Relaxed crystal structures

LiBa4AsSe3 (P3m1), relaxed in r2SCAN:
{"group": "P3m1", "cell": {"a": 4.644, "c": 16.174}, "sites": [["As", "1b", "1/3", "2/3", 0], ["Li", "1c", "2/3", "1/3", 0.0024], ["Ba", "1a", 0, 0, 0.1381], ["Se", "1c", "2/3", "1/3", 0.2563], ["Ba", "1b", "1/3", "2/3", 0.377], ["Se", "1a", 0, 0, 0.4963], ["Ba", "1c", "2/3", "1/3", 0.6169], ["Se", "1b", "1/3", "2/3", 0.7362], ["Ba", "1a", 0, 0, 0.859]]}

LiSr4AsSe3 (P3m1), relaxed in r2SCAN:
{"group": "P3m1", "cell": {"a": 4.425, "c": 15.177}, "sites": [["As", "1b", "1/3", "2/3", 0], ["Li", "1c", "2/3", "1/3", 0.0037], ["Sr", "1a", 0, 0, 0.1379], ["Se", "1c", "2/3", "1/3", 0.2557], ["Sr", "1b", "1/3", "2/3", 0.3759], ["Se", "1a", 0, 0, 0.4947], ["Sr", "1c", "2/3", "1/3", 0.6149], ["Se", "1b", "1/3", "2/3", 0.734], ["Sr", "1a", 0, 0, 0.8581]]}

LiBa4AsSe3 (P63/mmc), relaxed in r2SCAN:
{"group": "P6_3/mmc", "cell": {"a": 4.677, "c": 31.933}, "sites": [["Li", "2c", "1/3", "2/3", 0.25], ["As", "2d", "2/3", "1/3", 0.25], ["Ba", "4e", 0, 0, 0.1807], ["Se", "4f", "1/3", "2/3", 0.1208], ["Ba", "4f", "2/3", "1/3", 0.0604], ["Se", "2a", 0, 0, 0]]}

LiBa4SbSe3 (P63/mmc), relaxed in r2SCAN:
{"group": "P6_3/mmc", "cell": {"a": 4.777, "c": 32.057}, "sites": [["Li", "2c", "1/3", "2/3", 0.25], ["Sb", "2d", "2/3", "1/3", 0.25], ["Ba", "4e", 0, 0, 0.1764], ["Se", "4f", "1/3", "2/3", 0.118], ["Ba", "4f", "2/3", "1/3", 0.059], ["Se", "2a", 0, 0, 0]]}
